Relaxed crystal structures

ScAsO4 (Cmcm), relaxed in r2SCAN:
{"group": "Cmcm", "cell": {"a": 5.533, "b": 8.27, "c": 6.686}, "sites": [["Sc", "4a", 0, 0, 0], ["As", "4c", 0, 0.3527, 0.25], ["O", "8g", 0.252, 0.4737, 0.25], ["O", "8f", 0, 0.2437, 0.0415]]}

Sc2Si4O11 (P-1), relaxed in r2SCAN:
{"group": "P-1", "cell": {"a": 5.307, "b": 5.452, "c": 7.072, "alpha": 85.16, "beta": 77.99, "gamma": 77.49}, "sites": [["Sc", "2i", 0.308, 0.804, 0.4975], ["Si", "2i", 0.193, 0.1719, 0.8755], ["Si", "2i", 0.2249, 0.3569, 0.2399], ["O", "1a", 0, 0, 0], ["O", "2i", 0.0176, 0.4106, 0.7815], ["O", "2i", 0.0855, 0.1458, 0.372], ["O", "2i", 0.353, 0.2616, 0.0214], ["O", "2i", 0.393, 0.0377, 0.6905], ["O", "2i", 0.415, 0.4615, 0.3519]]}

Sc2Si4O11 (C2/c), relaxed in r2SCAN:
{"group": "C2/c", "cell": {"a": 6.743, "b": 8.364, "c": 13.904, "beta": 95.79}, "sites": [["Sc", "4e", 0, 0.2191, 0.25], ["Sc", "4e", 0, 0.6094, 0.25], ["Si", "8f", 0.7395, 0.9131, 0.4375], ["Si", "8f", 0.1835, 0.9211, 0.3805], ["O", "8f", 0.9466, 0.9376, 0.3908], ["O", "8f", 0.2275, 0.0759, 0.3147], ["O", "8f", 0.2957, 0.9392, 0.4896], ["O", "8f", 0.573, 0.9108, 0.3451], ["O", "8f", 0.2181, 0.7561, 0.3242], ["O", "4d", 0.25, 0.25, 0.5]]}

Sc2Si4O11 (P21/c), relaxed in r2SCAN:
{"group": "P2_1/c", "cell": {"a": 7.12, "b": 10.226, "c": 5.364, "beta": 95.73}, "sites": [["Sc", "4e", 0.9356, 0.3482, 0.8679], ["Si", "4e", 0.2303, 0.393, 0.4018], ["Si", "4e", 0.4078, 0.6034, 0.7901], ["O", "4e", 0.1136, 0.4529, 0.1535], ["O", "4e", 0.0896, 0.3069, 0.5555], ["O", "4e", 0.2955, 0.5211, 0.564], ["O", "4e", 0.2512, 0.7016, 0.8833], ["O", "4e", 0.4189, 0.3195, 0.3239], ["O", "2d", 0.5, 0.5, 0]]}

Sc2Si3O9 (P-1), relaxed in r2SCAN:
{"group": "P-1", "cell": {"a": 5.325, "b": 5.407, "c": 11.704, "alpha": 90.18, "beta": 79.49, "gamma": 76.38}, "sites": [["Sc", "2i", 0.304, 0.2441, 0.1979], ["Sc", "2i", 0.6855, 0.6322, 0.1982], ["Si", "2i", 0.1944, 0.6557, 0.4265], ["Si", "2i", 0.7735, 0.1179, 0.3544], ["Si", "2i", 0.2215, 0.7674, 0.0351], ["O", "2i", 0.0229, 0.892, 0.3701], ["O", "2i", 0.9101, 0.3149, 0.2747], ["O", "2i", 0.6438, 0.2416, 0.4855], ["O", "2i", 0.3898, 0.4979, 0.3141], ["O", "2i", 0.5905, 0.9929, 0.2864], ["O", "1g", 0, 0.5, 0.5], ["O", "2i", 0.6036, 0.3651, 0.0883], ["O", "2i", 0.3951, 0.8855, 0.1125], ["O", "2i", 0.0739, 0.5758, 0.1129], ["O", "1a", 0, 0, 0]]}

Sc2B4O9 (C2), relaxed in r2SCAN:
{"group": "C2", "cell": {"a": 6.459, "b": 8.4, "c": 6.912, "beta": 114.99}, "sites": [["Sc", "2a", 0, 0.305, 0], ["Sc", "2a", 0, 0.6836, 0], ["B", "4c", 0.2526, 0.9869, 0.2303], ["B", "4c", 0.798, 0.0255, 0.4262], ["O", "4c", 0.252, 0.1381, 0.1554], ["O", "4c", 0.2488, 0.8547, 0.1112], ["O", "4c", 0.6646, 0.0054, 0.2142], ["O", "4c", 0.2605, 0.9535, 0.4275], ["O", "2b", 0, 0.1093, 0.5]]}

Sc6Si10O29 (C2), relaxed in r2SCAN:
{"group": "C2", "cell": {"a": 6.677, "b": 8.407, "c": 18.572, "beta": 97.63}, "sites": [["Sc", "2a", 0, 0.2191, 0], ["Sc", "2a", 0, 0.6082, 0], ["Sc", "4c", 0.0356, 0.7743, 0.3767], ["Sc", "4c", 0.0338, 0.3884, 0.3763], ["Si", "4c", 0.7515, 0.9133, 0.1416], ["Si", "4c", 0.1917, 0.9222, 0.0978], ["Si", "4c", 0.2837, 0.0871, 0.2343], ["Si", "4c", 0.8395, 0.0783, 0.2787], ["Si", "4c", 0.2274, 0.0779, 0.4783], ["O", "4c", 0.9544, 0.9452, 0.1056], ["O", "4c", 0.233, 0.076, 0.0483], ["O", "4c", 0.3108, 0.9386, 0.18], ["O", "4c", 0.5773, 0.9087, 0.0721], ["O", "4c", 0.2193, 0.7571, 0.0557], ["O", "4c", 0.7771, 0.7498, 0.1876], ["O", "4c", 0.0765, 0.0699, 0.2688], ["O", "4c", 0.8076, 0.9235, 0.3287], ["O", "4c", 0.7167, 0.0578, 0.1971], ["O", "4c", 0.4551, 0.0846, 0.3045], ["O", "4c", 0.8062, 0.2429, 0.3211], ["O", "4c", 0.6231, 0.0819, 0.4448], ["O", "4c", 0.2501, 0.2359, 0.4296], ["O", "4c", 0.2608, 0.9202, 0.4301], ["O", "2b", 0, 0.0687, 0.5]]}

Sc6Si10O29 (P-1), relaxed in r2SCAN:
{"group": "P-1", "cell": {"a": 5.318, "b": 5.423, "c": 18.761, "alpha": 88.28, "beta": 78.88, "gamma": 76.77}, "sites": [["Sc", "2i", 0.3027, 0.2284, 0.1237], ["Sc", "2i", 0.6843, 0.6183, 0.1235], ["Sc", "2i", 0.6914, 0.695, 0.5011], ["Si", "2i", 0.1908, 0.6288, 0.2653], ["Si", "2i", 0.7736, 0.0927, 0.2209], ["Si", "2i", 0.2208, 0.7655, 0.0217], ["Si", "2i", 0.803, 0.3057, 0.3577], ["Si", "2i", 0.2254, 0.838, 0.402], ["O", "2i", 0.0278, 0.8712, 0.2293], ["O", "2i", 0.9072, 0.2981, 0.1713], ["O", "2i", 0.644, 0.2023, 0.3032], ["O", "2i", 0.3863, 0.475, 0.196], ["O", "2i", 0.5907, 0.9717, 0.1786], ["O", "2i", 0.9871, 0.4765, 0.3113], ["O", "2i", 0.6031, 0.3577, 0.0552], ["O", "2i", 0.395, 0.8773, 0.0701], ["O", "2i", 0.0728, 0.5681, 0.0702], ["O", "2i", 0.9866, 0.0734, 0.3918], ["O", "2i", 0.0835, 0.6397, 0.4522], ["O", "2i", 0.3543, 0.7206, 0.3206], ["O", "2i", 0.6044, 0.4492, 0.4283], ["O", "2i", 0.4143, 0.9511, 0.4443], ["O", "1a", 0, 0, 0]]}

Sc6Si10O29 (P-1), relaxed in r2SCAN:
{"group": "P-1", "cell": {"a": 5.343, "b": 5.353, "c": 18.554, "alpha": 81.02, "beta": 90.24, "gamma": 102.74}, "sites": [["Sc", "2i", 0.6009, 0.1572, 0.1278], ["Sc", "2i", 0.2126, 0.5526, 0.1208], ["Sc", "2i", 0.8012, 0.7023, 0.4926], ["Si", "2i", 0.0362, 0.9709, 0.2222], ["Si", "2i", 0.688, 0.1988, 0.4018], ["Si", "2i", 0.5682, 0.5102, 0.2643], ["Si", "2i", 0.2559, 0.7564, 0.3603], ["Si", "2i", 0.7592, 0.754, 0.0211], ["O", "2i", 0.7467, 0.7854, 0.2273], ["O", "2i", 0.5108, 0.9102, 0.3961], ["O", "2i", 0.4583, 0.3698, 0.1963], ["O", "2i", 0.0716, 0.6025, 0.429], ["O", "2i", 0.9603, 0.2316, 0.1804], ["O", "2i", 0.924, 0.0991, 0.4427], ["O", "2i", 0.2321, 0.8709, 0.1728], ["O", "2i", 0.549, 0.3572, 0.4512], ["O", "2i", 0.1331, 0.9634, 0.3058], ["O", "2i", 0.7392, 0.3526, 0.3186], ["O", "2i", 0.3355, 0.5576, 0.312], ["O", "2i", 0.3536, 0.3222, 0.0562], ["O", "2i", 0.5536, 0.8419, 0.071], ["O", "2i", 0.8644, 0.5179, 0.0688], ["O", "1a", 0, 0, 0]]}

Sc2Si4O11 (C2/c), relaxed in r2SCAN:
{"group": "C2/c", "cell": {"a": 8.28, "b": 6.734, "c": 15.018, "beta": 113.73}, "sites": [["Sc", "8f", 0.7074, 0.9994, 0.0099], ["Si", "8f", 0.0788, 0.1616, 0.1318], ["Si", "8f", 0.1021, 0.7117, 0.1845], ["O", "8f", 0.0258, 0.9275, 0.1373], ["O", "8f", 0.0665, 0.5655, 0.0937], ["O", "8f", 0.8796, 0.2437, 0.0769], ["O", "8f", 0.1922, 0.1887, 0.0661], ["O", "8f", 0.1911, 0.2345, 0.2429], ["O", "4e", 0, 0.6362, 0.25]]}

Sc2Si4O11 (C2221), relaxed in r2SCAN:
{"group": "C222_1", "cell": {"a": 8.317, "b": 6.794, "c": 13.707}, "sites": [["Sc", "4a", 0.8718, 0, 0], ["Sc", "4a", 0.477, 0, 0], ["Si", "8c", 0.1625, 0.1539, 0.1305], ["Si", "8c", 0.1544, 0.7072, 0.1852], ["O", "8c", 0.1224, 0.918, 0.1336], ["O", "8c", 0.179, 0.5558, 0.0955], ["O", "8c", 0.0024, 0.2272, 0.0743], ["O", "8c", 0.3228, 0.1958, 0.0668], ["O", "8c", 0.1911, 0.2236, 0.2428], ["O", "4b", 0, 0.6429, 0.25]]}

Sc2Si4O11 (C2/c), relaxed in HSEsol:
{"group": "C2/c", "cell": {"a": 8.223, "b": 6.68, "c": 14.945, "beta": 113.76}, "sites": [["Sc", "8f", 0.7082, 0.9988, 0.0102], ["Si", "8f", 0.079, 0.1643, 0.1315], ["Si", "8f", 0.1019, 0.7123, 0.1839], ["O", "8f", 0.0259, 0.9283, 0.1355], ["O", "8f", 0.0661, 0.564, 0.0935], ["O", "8f", 0.8785, 0.2445, 0.0765], ["O", "8f", 0.1935, 0.1915, 0.0662], ["O", "8f", 0.1909, 0.2352, 0.2432], ["O", "4e", 0, 0.6385, 0.25]]}

Sc2Si4O11 (C2/c), relaxed in r2SCAN:
{"group": "C2/c", "cell": {"a": 8.351, "b": 6.758, "c": 27.734, "beta": 96.78}, "sites": [["Sc", "8f", 0.8275, 0.95, 0.1272], ["Sc", "8f", 0.4332, 0.9486, 0.1236], ["Si", "8f", 0.14, 0.1017, 0.1905], ["Si", "8f", 0.1394, 0.6547, 0.2182], ["Si", "8f", 0.1005, 0.2468, 0.0318], ["Si", "8f", 0.1011, 0.791, 0.06], ["O", "8f", 0.0909, 0.8678, 0.1939], ["O", "8f", 0.1513, 0.5068, 0.1729], ["O", "8f", 0.9709, 0.1809, 0.1625], ["O", "8f", 0.2864, 0.1345, 0.158], ["O", "8f", 0.1932, 0.1757, 0.2459], ["O", "4e", 0, 0.5817, 0.25], ["O", "8f", 0.0894, 0.0303, 0.0555], ["O", "8f", 0.9584, 0.7384, 0.0931], ["O", "8f", 0.0616, 0.7043, 0.005], ["O", "8f", 0.1182, 0.3947, 0.078], ["O", "8f", 0.2777, 0.7382, 0.0876], ["O", "4c", 0.25, 0.25, 0]]}

Sc2Si4O11 (C2), relaxed in r2SCAN:
{"group": "C2", "cell": {"a": 6.694, "b": 8.375, "c": 13.909, "beta": 97.81}, "sites": [["Sc", "4c", 0.9707, 0.698, 0.1693], ["Sc", "4c", 0.9681, 0.309, 0.1606], ["Si", "4c", 0.1566, 0.9858, 0.2928], ["Si", "4c", 0.7295, 0.9724, 0.3526], ["Si", "4c", 0.7733, 0.6771, 0.4724], ["Si", "4c", 0.7724, 0.0079, 0.0281], ["O", "4c", 0.926, 0.9253, 0.3014], ["O", "4c", 0.5567, 1.0083, 0.2624], ["O", "4c", 0.2253, 0.8282, 0.239], ["O", "4c", 0.1674, 0.1439, 0.2267], ["O", "4c", 0.2652, 0.0226, 0.4019], ["O", "4c", 0.6549, 0.8248, 0.4155], ["O", "4c", 0.2987, 0.6198, 0.4263], ["O", "2b", 0, 0.7406, 0.5], ["O", "4c", 0.3775, 0.0054, 0.0746], ["O", "4c", 0.7361, 0.166, 0.0915], ["O", "4c", 0.753, 0.8487, 0.094], ["O", "2a", 0, 0.0199, 0]]}
